Relaxed structures: Pnma PbCl2(001) on Pnma BaSi2O5(100)

1 cell of PbCl2(001) on 1 of BaSi2O5(100), with [010] along [001]; the film is strained by +1.2% and +1.2% in the plane and −0.9% along its normal. The learned potential PET-MAD placed the film on the substrate, for up to three pairs of terminations. DFT then relaxed up to 6 Å on each side of the interface, with the rest of the substrate held and the rest of the film rigid, and the same atoms of each slab alone.

The interface (6 Ba, 16 Cl, 30 O, 8 Pb and 12 Si atoms), relaxed in r2SCAN+rVV10:
72
Lattice="4.5807 0 0 0 7.658 0 0 0 50.4" pbc="T T F"
Ba 3.262 1.917 6.83
O 1.184 0.407 7.176
O 1.185 3.424 7.179
O 0.204 5.745 8.151
Si 0.653 4.213 8.434
Si 0.653 7.277 8.432
O 3.881 0.405 8.961
O 3.877 3.428 8.96
O 1.588 4.273 9.784
O 1.592 7.214 9.781
Si 2.921 0.359 10.284
Si 2.919 3.472 10.284
O 2.478 1.915 10.564
O 3.498 4.107 11.604
O 3.498 7.38 11.604
Ba 0.996 5.743 12.175
Ba 3.584 1.914 13.35
O 1.083 0.278 13.92
O 1.083 3.551 13.92
O 2.148 5.743 14.942
Si 1.669 4.201 15.236
Si 1.669 7.286 15.236
O 2.99 0.453 15.732
O 2.99 3.376 15.732
O 0.7 4.282 16.552
O 0.7 7.205 16.552
Si 3.959 0.372 17.048
Si 3.959 3.457 17.048
O 4.438 1.914 17.342
O 3.373 4.107 18.364
O 3.373 7.38 18.364
Ba 1.294 5.743 18.934
Ba 3.287 1.914 20.109
O 1.106 0.272 20.617
O 1.277 3.527 20.776
O 0.182 5.704 21.723
Si 0.519 7.295 21.938
Si 0.721 4.197 22.093
O 3.71 0.398 22.344
O 4.024 3.366 22.677
O 1.411 7.346 23.292
O 1.731 4.334 23.392
Si 2.839 0.356 23.735
Si 2.987 3.41 23.938
O 2.466 1.892 24.117
O 3.403 7.13 24.9
O 3.505 4.006 25.329
Ba 0.965 5.928 25.572
Cl 0.99 1.066 27.155
Pb 3.324 2.928 27.547
Cl 3.264 6.041 27.939
Cl 0.981 3.91 29.152
Pb 0.965 7.064 29.547
Cl 3.276 1.241 30.101
Cl 3.281 5.126 31.645
Pb 0.987 3.163 32.228
Cl 0.987 0.069 32.402
Cl 3.281 2.24 33.75
Pb 3.277 6.803 33.923
Cl 0.991 4.838 34.525
Cl 0.994 1.01 36.112
Pb 3.285 2.968 36.717
Cl 3.286 6.065 36.89
Cl 0.991 3.897 38.233
Pb 0.996 6.99 38.41
Cl 3.285 1.278 39
Cl 3.279 5.251 40.591
Cl 0.987 0.212 41.392
Pb 0.981 3.203 41.391
Pb 3.272 6.815 42.783
Cl 3.28 2.358 42.877
Cl 0.99 5.1 43.534

The strained slab of Pnma PbCl2(001) alone (16 Cl and 8 Pb atoms), relaxed in r2SCAN+rVV10:
24
Lattice="4.5807 0 0 0 7.658 0 0 0 30.24" pbc="T T F"
Cl 0.991 1.262 6.908
Cl 3.282 6.182 7.558
Pb 3.278 2.979 7.662
Cl 0.995 4.033 9.046
Pb 0.985 7.022 9.053
Cl 3.285 1.415 9.853
Cl 3.288 5.109 11.44
Pb 0.994 3.162 12.026
Cl 0.994 0.067 12.2
Cl 3.288 2.238 13.549
Pb 3.284 6.801 13.722
Cl 0.999 4.836 14.323
Cl 1.001 1.009 15.911
Pb 3.293 2.967 16.516
Cl 3.293 6.063 16.689
Cl 0.998 3.895 18.031
Pb 1.004 6.988 18.208
Cl 3.292 1.276 18.799
Cl 3.286 5.25 20.389
Cl 0.994 0.21 21.19
Pb 0.988 3.202 21.19
Pb 3.28 6.813 22.581
Cl 3.287 2.356 22.675
Cl 0.997 5.098 23.332
